Relaxed point defects in BaSr2Sc2O5Cu2Se2 (I4/mmm)

Each is one defect in a periodic cell, named by the atoms that it adds and removes. Nearby atoms may have rearranged, and its site needn't be the most stable one. Unless it was free, the lattice is the bulk crystal's, which may come from another functional.

Sc in place of one Se atom (Ba9Cu18O45Sc19Se17Sr18, charge -1), loosely relaxed in r2SCAN:
126
Lattice="12.3779 0 0 0 12.3779 0 6.1889 6.1889 13.3715" pbc="T T T"
O 0.008 4.123 0.017
Ba 2.058 6.206 0
Ba 10.329 6.202 0.005
O 4.068 12.375 0.028
O 8.314 12.38 0.015
O 12.38 8.428 0.086
Sc 12.383 12.41 1.875
Sc 4.142 4.148 1.993
Sc 12.386 4.148 2.018
Sc 8.239 4.154 1.984
Sc 4.157 8.234 1.991
Sc 8.227 8.229 1.983
Sc 4.118 12.387 2.04
Sc 8.268 12.387 2.023
Sc 12.383 8.317 2.112
O 8.245 2.078 2.244
O 10.319 4.175 2.246
O 12.387 6.251 2.247
O 6.196 12.394 2.236
O 12.382 2.045 2.281
O 4.14 2.076 2.26
O 6.193 4.14 2.283
O 2.069 4.164 2.261
O 4.122 6.197 2.303
O 8.262 6.196 2.303
O 6.193 8.24 2.312
O 2.075 8.294 2.295
O 10.31 8.286 2.289
O 4.167 10.312 2.272
O 8.217 10.31 2.252
O 2.017 12.372 2.45
O 10.368 12.373 2.442
O 12.382 10.485 2.83
Sr 2.136 2.147 3.803
Sr 6.2 2.063 3.8
Sr 10.247 2.167 3.761
Sr 2.068 6.195 3.815
Sr 6.193 6.178 3.803
Sr 10.327 6.19 3.817
Sr 6.195 10.322 3.801
Sr 2.283 10.206 3.892
Sr 10.1 10.198 3.869
Sc 12.361 12.03 4.531
Se 4.154 4.111 5.28
Se 8.262 4.109 5.278
Se 12.403 4.151 5.258
Se 4.169 8.218 5.333
Se 8.253 8.203 5.32
Se 12.405 8.217 5.293
Se 8.197 12.332 5.278
Se 4.178 12.362 5.261
Cu 12.312 14.158 6.076
Cu 10.503 12.587 6.233
Cu 14.132 12.5 6.317
Cu 12.124 10.603 6.556
Cu 10.383 4.042 6.721
Cu 6.217 4.146 6.714
Cu 14.448 4.08 6.736
Cu 4.076 6.131 6.736
Cu 8.232 6.129 6.734
Cu 12.375 6.192 6.679
Cu 6.225 8.315 6.739
Cu 6.172 12.383 6.697
Cu 4.083 14.355 6.738
Cu 8.332 14.362 6.716
Cu 10.39 8.269 6.757
Cu 14.443 8.256 6.755
Cu 8.258 10.295 6.767
Cu 4.12 10.377 6.757
Se 10.306 6.16 8.15
Se 6.2 14.448 8.136
Se 6.173 6.205 8.156
Se 14.425 6.166 8.174
Se 6.19 10.333 8.199
Se 14.482 10.266 8.197
Se 14.483 14.448 8.191
Se 10.277 14.455 8.219
Se 10.251 10.229 8.26
Sr 12.376 12.372 9.424
Sr 8.257 8.24 9.593
Sr 12.378 8.25 9.575
Sr 16.498 8.257 9.578
Sr 8.252 12.387 9.587
Sr 16.506 12.387 9.586
Sr 8.264 16.479 9.571
Sr 12.374 16.487 9.567
Sr 16.498 16.477 9.567
O 6.187 16.494 11.034
O 8.255 6.174 11.077
O 12.378 6.182 11.119
O 16.503 6.18 11.077
O 6.187 8.247 11.126
O 14.448 8.245 11.14
O 8.247 10.31 11.138
O 12.378 10.316 11.073
O 16.513 10.312 11.146
O 10.316 12.373 11.074
O 14.436 12.374 11.06
O 12.378 14.429 11.059
O 10.314 16.5 11.149
O 14.442 16.499 11.143
O 10.309 8.24 11.16
O 6.19 12.397 11.161
O 8.246 14.446 11.174
O 16.511 14.445 11.175
Sc 6.189 6.169 11.299
Sc 10.322 10.319 11.314
Sc 14.433 10.323 11.304
Sc 10.328 14.425 11.319
Sc 14.427 14.423 11.314
Sc 10.313 6.186 11.368
Sc 14.444 6.189 11.356
Sc 6.194 10.322 11.369
Sc 6.19 14.467 11.414
Ba 8.286 8.302 13.31
Ba 16.475 8.305 13.296
Ba 12.375 12.371 13.269
Ba 8.33 16.47 13.305
Ba 16.429 16.471 13.3
O 6.192 18.447 13.317
Ba 12.38 8.248 13.356
O 10.322 10.337 13.36
O 14.433 10.342 13.351
O 10.345 14.421 13.362
O 14.412 14.415 13.355
Ba 12.379 16.516 13.363

Sc in place of one Se atom (Ba9Cu18O45Sc19Se17Sr18, charge -3, atomic moments summing to 1.1 μB), loosely relaxed in r2SCAN:
126
Lattice="12.3779 0 0 0 12.3779 0 6.1889 6.1889 13.3715" pbc="T T T"
O 4.187 0.003 0.001
Ba 2.034 2.026 0.048
Ba 6.194 2.058 0.001
O 4.136 4.079 0.025
O 8.224 4.134 -0.001
Ba 2.078 6.185 0.011
Ba 6.169 6.184 0.015
O 4.136 8.243 0.034
O 8.237 8.237 0.012
Ba 2.045 10.314 0.026
Ba 10.338 10.322 0.012
Sc 4.118 4.103 2.039
Sc 8.234 4.126 2.004
Sc 12.386 4.144 1.993
Sc 8.243 8.248 2.015
Sc 12.377 8.234 1.997
Sc 4.122 8.257 2.034
Sc 8.216 12.347 1.955
Sc 4.135 12.373 2.021
O 12.39 2.09 2.105
O 12.378 10.276 2.127
O 10.266 12.355 2.055
Sc 12.38 12.357 2.076
O 8.2 2.049 2.228
O 10.305 4.154 2.241
O 2.09 12.373 2.15
O 4.131 2.053 2.313
O 2.064 4.13 2.278
O 6.181 4.121 2.298
O 4.126 6.182 2.284
O 8.231 6.185 2.293
O 12.386 6.19 2.269
O 2.062 8.247 2.288
O 6.184 8.243 2.311
O 10.307 8.223 2.271
O 4.135 10.311 2.289
O 8.226 10.302 2.282
O 6.187 12.367 2.302
Sr 10.323 2.011 3.563
Sr 10.344 10.333 3.726
Sr 2.009 2.029 3.837
Sr 6.182 2.032 3.815
Sr 2.069 6.209 3.786
Sr 6.169 6.183 3.788
Sr 10.321 6.188 3.762
Sr 6.175 10.324 3.803
Sr 2.035 10.361 3.802
Cu 12.318 12.377 4.883
Se 4.121 4.102 5.24
Se 12.497 4.312 5.203
Se 8.248 8.25 5.243
Se 12.357 8.289 5.231
Se 8.172 4.157 5.258
Se 4.103 8.233 5.284
Se 4.102 12.36 5.251
Se 8.221 12.351 5.324
Cu 11.789 14.562 6.07
Cu 9.164 14.611 6.313
Cu 10.422 4.329 6.569
Cu 12.774 10.632 6.563
Sc 10.591 12.332 6.633
Cu 6.121 4.099 6.736
Cu 14.464 4.141 6.729
Cu 4.15 6.126 6.703
Cu 8.273 6.199 6.66
Cu 12.384 6.308 6.697
Cu 6.184 8.226 6.688
Cu 10.342 8.223 6.675
Cu 14.326 8.327 6.699
Cu 8.215 10.286 6.72
Cu 4.148 10.356 6.696
Cu 6.097 12.377 6.697
Cu 4.224 14.366 6.719
Cu 13.394 12.946 6.86
Se 14.459 6.201 8.148
Se 6.202 6.179 8.151
Se 10.31 6.175 8.154
Se 10.222 10.2 8.223
Se 6.188 10.28 8.17
Se 6.224 14.433 8.168
Se 14.577 14.514 8.206
Se 14.565 10.208 8.256
Se 10.25 14.396 8.493
Sr 8.239 8.23 9.628
Sr 12.389 8.247 9.582
Sr 16.508 8.219 9.6
Sr 8.231 12.357 9.631
Sr 12.394 12.36 9.648
Sr 16.489 12.383 9.555
Sr 12.384 16.449 9.555
Sr 8.25 16.461 9.601
Sr 16.516 16.469 9.599
O 12.37 6.161 11.016
O 8.261 6.163 11.085
O 16.498 6.162 11.111
O 6.184 8.236 11.111
O 10.319 8.225 11.094
O 14.433 8.222 11.145
O 8.242 10.297 11.131
O 12.372 10.286 11.101
O 16.505 10.293 11.129
O 6.168 12.358 11.06
O 14.45 12.36 11.105
O 6.19 16.48 11.097
O 10.322 16.492 11.145
O 14.429 16.485 11.093
O 10.31 12.337 11.201
O 8.234 14.409 11.196
O 12.386 14.424 11.159
O 16.504 14.426 11.156
Sc 14.421 6.16 11.334
Sc 14.448 10.287 11.349
Sc 6.197 6.164 11.362
Sc 10.323 6.17 11.369
Sc 6.182 10.305 11.362
Sc 10.301 10.28 11.382
Sc 6.179 14.417 11.363
Sc 10.303 14.422 11.367
Sc 14.45 14.434 11.364
O 6.207 6.172 13.333
Ba 16.524 8.21 13.331
O 14.344 18.524 13.333
O 6.19 10.362 13.358
Ba 16.492 12.365 13.356
O 18.556 14.377 13.366
Ba 12.359 16.467 13.362

Sc in place of one Se atom (Ba9Cu18O45Sc19Se17Sr18, charge +2, atomic moments summing to 0.7 μB), loosely relaxed in r2SCAN:
126
Lattice="12.3779 0 0 0 12.3779 0 6.1889 6.1889 13.3715" pbc="T T T"
Ba 2.072 6.189 0.019
O 8.358 12.379 0.022
O 12.206 12.377 0.077
Sc 8.243 4.133 1.949
Sc 8.242 8.244 1.949
Sc 4.128 4.114 1.985
Sc 12.383 4.146 1.978
Sc 12.383 8.236 1.977
Sc 4.128 8.26 1.982
Sc 4.083 12.378 1.984
Sc 8.078 12.379 1.99
Sc 12.434 12.379 2.116
O 8.411 2.008 2.223
O 12.293 2.075 2.226
O 10.307 4.203 2.227
O 4.143 6.188 2.234
O 8.206 6.189 2.23
O 10.306 8.177 2.224
O 12.29 10.306 2.224
O 8.412 10.371 2.22
O 6.152 12.378 2.188
O 4.104 2.049 2.283
O 2.066 4.12 2.26
O 6.198 4.073 2.259
O 12.41 6.191 2.29
O 2.066 8.261 2.257
O 6.198 8.304 2.261
O 4.104 10.329 2.281
O 2.022 12.379 2.346
Sr 6.174 6.189 3.743
Sr 10.313 6.19 3.736
Sr 2.072 2.101 3.79
Sr 6.131 2.102 3.777
Sr 10.294 2.294 3.81
Sr 2.072 6.192 3.775
Sr 10.294 10.08 3.813
Sr 2.07 10.278 3.786
Sr 6.134 10.281 3.778
O 11.272 12.377 3.895
Se 8.134 12.38 4.932
Se 4.131 4.137 5.222
Se 8.207 4.176 5.192
Se 4.129 8.248 5.222
Se 8.207 8.206 5.194
Se 12.388 4.16 5.269
Se 12.38 8.214 5.266
Se 4.125 12.387 5.288
Sc 11.543 12.375 5.804
Cu 14.181 12.366 6.442
Cu 12.886 10.275 6.51
Cu 12.882 14.468 6.523
Cu 6.136 4.151 6.707
Cu 10.255 4.221 6.652
Cu 14.513 4.16 6.704
Cu 4.148 6.193 6.68
Cu 8.231 6.188 6.686
Cu 12.381 6.189 6.685
Cu 10.249 8.143 6.663
Cu 6.136 8.221 6.706
Cu 14.512 8.212 6.702
Cu 4.155 10.339 6.674
Cu 6.395 12.375 6.692
Cu 4.138 14.443 6.677
Cu 8.144 14.665 6.741
Cu 8.162 10.085 6.753
Cu 9.16 12.384 6.965
Se 10.396 10.424 7.819
Se 10.39 14.334 7.827
Se 6.201 6.188 8.13
Se 10.304 6.186 8.145
Se 14.446 6.186 8.131
Se 6.201 10.317 8.128
Se 6.192 14.434 8.129
Se 14.572 10.252 8.22
Se 14.566 14.502 8.229
Sr 12.417 12.377 9.542
Sr 8.238 8.223 9.598
Sr 12.397 8.236 9.552
Sr 16.524 8.223 9.585
Sr 16.513 12.377 9.569
Sr 8.236 16.521 9.596
Sr 12.402 16.521 9.557
Sr 16.52 16.53 9.585
Sr 8.231 12.38 9.692
O 10.322 8.252 11.019
O 12.372 10.308 11.014
O 12.37 14.447 11.016
O 10.322 16.502 11.018
O 8.229 6.185 11.137
O 12.382 6.191 11.126
O 16.507 6.188 11.058
O 6.197 8.246 11.114
O 14.433 8.241 11.096
O 8.266 10.299 11.051
O 16.517 10.3 11.102
O 6.187 12.375 11.073
O 10.329 12.375 11.051
O 14.441 12.375 11.053
O 8.265 14.453 11.054
O 16.517 14.45 11.103
O 6.194 16.507 11.112
O 14.435 16.511 11.103
Sc 10.302 6.188 11.347
Sc 6.196 10.314 11.349
Sc 10.324 10.312 11.347
Sc 14.441 10.311 11.304
Sc 6.197 14.437 11.347
Sc 10.321 14.441 11.345
Sc 14.44 14.44 11.304
Sc 6.159 6.188 11.427
Sc 14.46 6.187 11.371
Ba 12.359 8.271 13.293
Ba 16.495 8.329 13.291
O 10.325 10.285 13.347
O 14.403 10.319 13.326
Ba 12.387 12.377 13.318
Ba 16.497 12.374 13.32
O 6.217 14.408 13.349
O 14.404 14.433 13.326
O 10.325 14.469 13.345
Ba 16.495 16.425 13.287
Ba 12.359 16.483 13.291
O 10.259 6.188 13.358
Ba 8.223 8.269 13.356
O 6.219 10.345 13.35
Ba 8.222 16.485 13.353

Sc in place of one Se atom (Ba9Cu18O45Sc19Se17Sr18, charge -2, atomic moments summing to 1.8 μB), relaxed in r2SCAN:
126
Lattice="12.3779 0 0 0 12.3779 0 6.1889 6.1889 13.3715" pbc="T T T"
Ba 2.072 2.072 0.029
Ba 10.329 2.066 0.012
O 4.124 4.181 0.03
Ba 2.066 6.209 0.028
Ba 10.324 6.225 0.012
O 12.384 12.196 0.025
O 12.34 4.197 0.053
O 12.389 8.448 0.104
Sc 8.232 12.432 1.942
Sc 8.28 4.149 2.001
Sc 4.138 4.152 2.022
Sc 4.192 8.222 1.967
Sc 8.235 8.236 1.957
Sc 4.193 12.416 1.955
Sc 12.392 4.164 2.051
Sc 12.4 8.347 2.134
O 10.295 12.353 2.127
Sc 12.4 12.38 2.073
O 4.146 2.087 2.243
O 8.29 2.097 2.25
O 12.403 2.081 2.171
O 4.27 10.314 2.194
O 8.164 10.328 2.157
O 2.136 12.338 2.164
O 2.071 4.17 2.309
O 6.213 4.159 2.276
O 10.34 4.167 2.326
O 4.129 6.205 2.323
O 8.3 6.207 2.298
O 12.4 6.282 2.302
O 6.215 8.213 2.316
O 2.112 8.316 2.275
O 10.316 8.323 2.26
O 6.212 12.443 2.263
O 12.435 10.423 2.908
Sr 2.423 10.306 3.714
Sr 10.067 10.349 3.713
Sr 2.078 2.026 3.765
Sr 10.384 2.036 3.771
Sr 6.218 2.101 3.769
Sr 2.082 6.218 3.831
Sr 6.215 6.189 3.787
Sr 10.338 6.22 3.803
Sr 6.229 10.339 3.761
Sc 12.537 11.392 5.028
Se 8.197 12.448 5.145
Se 4.333 12.408 5.221
Se 4.14 4.137 5.254
Se 8.266 4.148 5.254
Se 12.395 4.101 5.286
Se 4.195 8.262 5.273
Se 8.247 8.276 5.279
Se 12.421 8.293 5.324
Cu 12.639 13.797 6.186
Cu 14.587 12.428 6.406
Cu 10.477 12.699 6.368
Cu 10.32 7.998 6.626
Cu 10.88 10.415 6.586
Cu 6.2 4.142 6.679
Cu 10.35 4.103 6.693
Cu 14.43 4.05 6.7
Cu 4.142 6.195 6.702
Cu 8.223 6.187 6.701
Cu 12.345 6.184 6.653
Cu 6.231 8.232 6.731
Cu 14.51 8.326 6.705
Cu 4.012 10.406 6.727
Cu 8.312 10.448 6.69
Cu 6.331 12.372 6.729
Cu 4.054 14.44 6.711
Cu 8.286 14.409 6.663
Se 14.447 6.193 8.119
Se 6.181 10.312 8.139
Se 6.184 14.449 8.122
Se 10.276 6.146 8.194
Se 6.182 6.191 8.164
Se 14.448 10.321 8.193
Se 10.226 14.471 8.188
Se 14.51 14.487 8.244
Se 10.043 10.121 8.628
Sr 12.331 12.354 9.398
Sr 12.371 8.281 9.549
Sr 12.376 16.477 9.532
Sr 16.496 8.28 9.602
Sr 8.216 12.405 9.636
Sr 16.511 12.388 9.593
Sr 8.236 16.477 9.585
Sr 16.498 16.498 9.583
Sr 8.164 8.193 9.692
O 12.374 6.192 10.996
O 12.372 14.427 11.026
O 6.172 16.498 11.039
O 8.241 6.153 11.139
O 16.495 6.185 11.1
O 14.434 8.265 11.079
O 12.37 10.318 11.14
O 16.51 10.329 11.115
O 10.298 12.382 11.109
O 14.428 12.379 11.056
O 10.317 16.498 11.109
O 14.432 16.514 11.132
O 6.158 8.241 11.206
O 10.298 8.233 11.241
O 6.177 12.411 11.177
O 16.512 14.449 11.175
O 8.236 14.459 11.176
Sc 10.333 6.191 11.338
Sc 14.422 6.211 11.306
O 8.206 10.317 11.254
Sc 14.445 10.332 11.321
Sc 10.325 14.429 11.32
Sc 14.429 14.428 11.294
Sc 6.171 6.152 11.408
Sc 6.172 10.336 11.427
Sc 10.286 10.315 11.367
Sc 6.183 14.481 11.447
O 14.377 6.244 13.314
Ba 12.374 8.3 13.315
Ba 12.386 12.353 13.258
O 10.374 14.406 13.349
O 14.4 14.398 13.334
Ba 8.34 16.527 13.32
Ba 12.395 16.506 13.315
Ba 16.416 16.53 13.313
O 10.401 18.551 13.34
O 14.48 10.349 13.362

Sc in place of one Sr atom (Ba9Cu18O45Sc19Se18Sr17, charge +1), relaxed in r2SCAN:
126
Lattice="12.3779 0 0 0 12.3779 0 6.1889 6.1889 13.3715" pbc="T T T"
Ba 2.054 2.055 0.013
Ba 10.322 2.057 0.008
Ba 2.038 6.192 0.047
Ba 10.34 6.189 0.041
Ba 2.058 10.32 0.006
Ba 6.19 10.342 0.04
Ba 10.321 10.32 0.001
Ba 6.192 2.035 0.05
Ba 6.189 6.19 0.184
Sc 4.125 4.124 2.017
Sc 8.256 4.123 2.016
Sc 12.379 4.121 2.015
Sc 4.125 8.254 2.016
Sc 8.255 8.254 2.015
Sc 12.379 8.257 2.014
Sc 4.122 12.378 2.015
Sc 8.258 12.378 2.013
Sc 12.379 12.378 2.007
O 4.132 2.066 2.272
O 8.253 2.066 2.272
O 12.378 2.064 2.269
O 2.067 4.131 2.272
O 6.191 4.135 2.29
O 10.314 4.131 2.273
O 4.137 6.19 2.292
O 8.248 6.189 2.289
O 12.378 6.189 2.261
O 2.067 8.25 2.271
O 6.19 8.245 2.29
O 10.313 8.249 2.27
O 4.134 10.313 2.272
O 8.251 10.312 2.27
O 12.379 10.315 2.267
O 2.065 12.375 2.268
O 6.191 12.375 2.262
O 10.316 12.375 2.268
Sr 2.063 2.062 3.785
Sr 6.192 2.058 3.794
Sr 10.317 2.061 3.789
Sr 2.059 6.192 3.797
Sr 6.193 6.192 3.831
Sr 10.319 6.193 3.799
Sr 2.063 10.315 3.789
Sr 6.193 10.318 3.801
Sr 10.316 10.315 3.791
Se 12.382 4.115 5.242
Se 12.378 8.267 5.245
Se 4.115 12.381 5.243
Se 8.269 12.377 5.246
Se 12.381 12.378 5.191
Se 4.127 4.125 5.254
Se 8.259 4.12 5.258
Se 4.121 8.258 5.256
Se 8.258 8.257 5.257
Cu 6.194 4.15 6.686
Cu 10.346 4.126 6.677
Cu 14.424 4.113 6.678
Cu 4.15 6.193 6.686
Cu 8.224 6.189 6.685
Cu 12.373 6.192 6.677
Cu 6.19 8.224 6.685
Cu 10.337 8.247 6.682
Cu 14.416 8.24 6.685
Cu 4.121 10.344 6.676
Cu 8.249 10.337 6.682
Cu 12.378 10.408 6.725
Cu 6.192 12.374 6.678
Cu 10.415 12.377 6.725
Cu 14.357 12.372 6.725
Cu 4.115 14.424 6.677
Cu 8.234 14.415 6.686
Cu 12.373 14.361 6.723
Se 6.189 6.189 8.148
Se 10.307 6.187 8.124
Se 14.444 6.181 8.122
Se 6.186 10.308 8.122
Se 10.323 10.322 8.129
Se 14.431 10.319 8.13
Se 6.18 14.444 8.125
Se 10.318 14.432 8.127
Se 14.427 14.426 8.132
Sr 12.375 8.258 9.533
Sr 8.257 12.374 9.535
Sr 16.497 12.374 9.537
Sr 12.376 16.497 9.538
Sr 8.258 8.258 9.57
Sr 16.5 8.256 9.571
Sr 8.256 16.5 9.573
Sr 16.498 16.5 9.575
Sc 12.375 12.376 10.058
O 12.378 10.48 10.931
O 10.481 12.377 10.929
O 14.273 12.377 10.93
O 12.377 14.273 10.928
O 8.264 6.191 11.08
O 12.377 6.191 11.058
O 16.491 6.191 11.08
O 6.189 8.264 11.08
O 10.356 8.275 11.098
O 14.395 8.273 11.095
O 8.275 10.357 11.098
O 16.48 10.356 11.097
O 6.188 12.377 11.059
O 8.274 14.396 11.094
O 16.48 14.397 11.094
O 6.189 16.491 11.079
O 10.356 16.48 11.096
O 14.396 16.479 11.094
Sc 6.189 6.188 11.343
Sc 14.425 6.187 11.35
Sc 6.188 10.33 11.35
Sc 10.308 10.309 11.343
Sc 14.448 10.308 11.343
Sc 10.308 14.447 11.344
Sc 14.447 14.447 11.343
Sc 10.33 6.188 11.351
Sc 6.188 14.425 11.35
O 6.189 6.188 13.358
O 10.325 6.19 13.364
O 14.433 6.189 13.364
O 6.19 10.325 13.364
O 10.352 10.351 13.354
O 14.404 10.352 13.354
O 6.189 14.431 13.364
O 10.353 14.404 13.355
O 14.402 14.403 13.354

Sc in place of one Cu atom (Ba9Cu17O45Sc19Se18Sr18, charge +2), loosely relaxed in r2SCAN:
126
Lattice="12.3779 0 0 0 12.3779 0 6.1889 6.1889 13.3715" pbc="T T T"
O 0.001 0.01 0.002
O 0.001 4.118 0.001
O 4.116 4.14 0
Ba 2.059 6.194 0
Ba 6.189 6.185 0.026
Ba 6.188 10.321 0.023
O 4.114 12.367 0
Sc 4.129 4.137 2.005
Sc 8.249 4.137 2.003
Sc 12.379 4.125 1.999
Sc 4.132 8.251 2.008
Sc 8.245 8.252 2.005
Sc 12.377 8.251 2.007
Sc 4.128 12.369 2.006
Sc 8.25 12.369 2.003
Sc 12.379 12.38 2.001
O 4.137 2.065 2.265
O 8.246 2.065 2.261
O 12.379 2.065 2.329
O 2.062 4.131 2.31
O 6.19 4.134 2.283
O 10.317 4.131 2.308
O 4.132 6.192 2.288
O 8.247 6.193 2.287
O 12.378 6.186 2.305
O 2.065 8.251 2.273
O 6.189 8.252 2.289
O 10.312 8.252 2.271
O 4.13 10.312 2.288
O 8.248 10.312 2.284
O 12.378 10.318 2.302
O 2.061 12.372 2.308
O 6.189 12.37 2.279
O 10.317 12.372 2.305
Sr 2.119 2.062 3.706
Sr 6.193 2.064 3.738
Sr 10.261 2.062 3.703
Sr 2.084 6.213 3.758
Sr 6.189 6.2 3.788
Sr 10.291 6.213 3.757
Sr 2.08 10.291 3.759
Sr 6.189 10.303 3.786
Sr 10.296 10.292 3.757
Se 4.13 4.122 5.234
Se 8.249 4.115 5.237
Se 12.378 8.253 5.207
Se 4.129 12.372 5.221
Se 8.248 12.376 5.221
Se 12.385 4.19 5.277
Se 4.116 8.252 5.265
Se 8.26 8.257 5.267
Se 12.38 12.34 5.291
Cu 4.365 14.421 6.562
Cu 8.067 14.411 6.602
Cu 6.193 4.149 6.678
Cu 10.253 4.22 6.66
Cu 14.508 4.223 6.674
Cu 4.149 6.19 6.687
Cu 8.217 6.19 6.684
Cu 6.187 8.227 6.686
Cu 10.342 8.226 6.684
Cu 14.418 8.223 6.689
Cu 12.39 10.176 6.75
Cu 4.158 10.334 6.687
Cu 8.225 10.338 6.686
Cu 10.24 12.287 6.677
Cu 14.514 12.283 6.686
Cu 6.193 12.377 6.684
Sc 12.386 14.455 6.692
Cu 12.394 6.361 6.779
Se 6.185 6.184 8.139
Se 10.317 6.186 8.136
Se 6.192 10.32 8.126
Se 10.318 10.301 8.128
Se 14.444 10.301 8.137
Se 10.269 14.434 8.061
Se 14.503 14.433 8.056
Se 14.445 6.187 8.152
Se 6.195 14.448 8.174
Sr 8.244 8.254 9.583
Sr 12.376 8.255 9.627
Sr 16.513 8.254 9.585
Sr 8.233 12.36 9.61
Sr 16.524 12.36 9.609
Sr 8.233 16.519 9.61
Sr 16.522 16.517 9.611
Sr 12.375 12.329 9.656
Sr 12.376 16.549 9.661
O 12.376 14.439 11.041
O 8.25 6.193 11.083
O 12.377 6.195 11.105
O 16.506 6.193 11.085
O 6.189 8.253 11.084
O 10.307 8.252 11.088
O 14.446 8.253 11.089
O 8.25 10.312 11.083
O 12.378 10.312 11.105
O 16.506 10.313 11.082
O 6.188 12.376 11.097
O 10.31 12.38 11.061
O 14.442 12.38 11.057
O 8.256 14.441 11.067
O 16.499 14.44 11.065
O 6.188 16.506 11.097
O 10.309 16.501 11.061
O 14.442 16.5 11.059
Sc 6.189 6.196 11.363
Sc 10.306 6.191 11.367
Sc 14.449 6.191 11.364
Sc 6.19 10.311 11.361
Sc 10.306 10.314 11.367
Sc 14.45 10.315 11.365
Sc 6.189 14.441 11.361
Sc 10.316 14.44 11.37
Sc 14.438 14.44 11.367
Ba 8.258 8.253 13.347
Ba 16.498 8.253 13.345
Ba 12.379 8.252 13.37
O 14.452 10.331 13.37
Ba 16.509 12.381 13.369
O 6.189 14.44 13.37
O 10.325 14.44 13.369
O 14.43 14.439 13.366
Ba 8.249 16.499 13.37
Ba 16.508 16.5 13.368
O 14.452 18.555 13.37

Sc in place of one Cu atom (Ba9Cu17O45Sc19Se18Sr18, charge +1, atomic moments summing to 0.7 μB), relaxed in r2SCAN:
126
Lattice="12.3779 0 0 0 12.3779 0 6.1889 6.1889 13.3715" pbc="T T T"
O 0.002 0.011 0.004
Ba 6.192 2.064 0.001
O 0.001 4.116 0.003
O 4.121 4.137 0
Ba 2.06 6.192 0.001
Ba 6.19 6.183 0.015
Ba 6.19 10.322 0.012
O 4.12 12.37 0
Sc 4.129 4.132 2.01
Sc 8.252 4.133 2.007
Sc 12.379 4.128 2.007
Sc 4.133 8.252 2.006
Sc 8.247 8.252 2.004
Sc 12.379 8.252 2.005
Sc 4.128 12.372 2.009
Sc 8.252 12.372 2.006
Sc 12.379 12.376 2.008
O 4.131 2.064 2.273
O 8.251 2.064 2.267
O 12.378 2.064 2.319
O 2.063 4.128 2.3
O 6.19 4.13 2.28
O 10.317 4.129 2.299
O 4.132 6.192 2.283
O 8.25 6.192 2.281
O 12.379 6.189 2.28
O 2.067 8.252 2.271
O 6.19 8.252 2.287
O 10.313 8.252 2.27
O 4.131 10.312 2.283
O 8.251 10.312 2.28
O 12.379 10.315 2.28
O 2.063 12.374 2.296
O 6.19 12.372 2.274
O 10.316 12.374 2.295
Sr 2.089 2.061 3.734
Sr 10.289 2.061 3.732
Sr 6.192 2.062 3.751
Sr 2.076 6.209 3.762
Sr 6.191 6.198 3.782
Sr 10.302 6.21 3.761
Sr 2.073 10.297 3.764
Sr 6.191 10.306 3.782
Sr 10.305 10.297 3.764
Se 4.139 4.124 5.231
Se 8.246 4.125 5.225
Se 12.378 8.253 5.202
Se 4.137 12.375 5.219
Se 8.24 12.376 5.221
Se 12.381 4.254 5.272
Se 4.117 8.255 5.261
Se 8.261 8.258 5.262
Se 12.381 12.266 5.284
Cu 4.304 14.42 6.637
Cu 8.088 14.422 6.635
Cu 6.195 4.134 6.668
Cu 10.25 4.231 6.664
Cu 14.511 4.236 6.672
Cu 4.15 6.19 6.682
Cu 8.222 6.189 6.681
Cu 12.38 6.328 6.73
Cu 6.188 8.226 6.684
Cu 10.343 8.224 6.687
Cu 14.413 8.226 6.687
Cu 12.381 10.185 6.728
Cu 4.154 10.338 6.685
Cu 8.226 10.338 6.687
Cu 10.241 12.281 6.682
Cu 14.512 12.28 6.689
Cu 6.187 12.382 6.686
Sc 12.381 14.456 6.676
Se 6.188 6.181 8.134
Se 10.309 6.197 8.148
Se 6.19 10.314 8.129
Se 10.31 10.291 8.14
Se 14.447 10.292 8.143
Se 10.199 14.438 8.065
Se 14.562 14.441 8.061
Se 14.447 6.201 8.155
Se 6.194 14.445 8.177
Sr 8.247 8.253 9.588
Sr 12.376 8.254 9.616
Sr 16.511 8.253 9.589
Sr 8.238 12.366 9.605
Sr 12.376 12.351 9.631
Sr 16.52 12.367 9.606
Sr 8.239 16.512 9.605
Sr 12.377 16.528 9.637
Sr 16.52 16.512 9.606
O 12.379 14.439 11.044
O 8.251 6.192 11.09
O 12.378 6.191 11.1
O 16.507 6.193 11.09
O 6.19 8.252 11.084
O 10.311 8.252 11.095
O 14.443 8.253 11.094
O 8.251 10.313 11.089
O 12.378 10.315 11.098
O 16.507 10.313 11.087
O 6.19 12.375 11.098
O 10.313 12.379 11.07
O 14.441 12.38 11.066
O 8.255 14.44 11.087
O 16.504 14.44 11.085
O 6.19 16.506 11.097
O 10.313 16.501 11.07
O 14.442 16.501 11.068
Sc 6.19 6.194 11.365
Sc 10.311 6.189 11.363
Sc 14.446 6.189 11.36
Sc 6.19 10.311 11.364
Sc 10.311 10.315 11.363
Sc 14.447 10.316 11.361
Sc 6.19 14.441 11.362
Sc 10.316 14.441 11.361
Sc 14.442 14.44 11.359
Ba 8.259 8.253 13.358
Ba 16.499 8.253 13.355
O 14.448 10.326 13.37
Ba 16.51 12.38 13.369
O 6.19 14.441 13.369
O 10.33 14.44 13.366
O 14.429 14.439 13.364
Ba 8.25 16.5 13.369
Ba 16.509 16.501 13.366
O 14.449 18.558 13.369
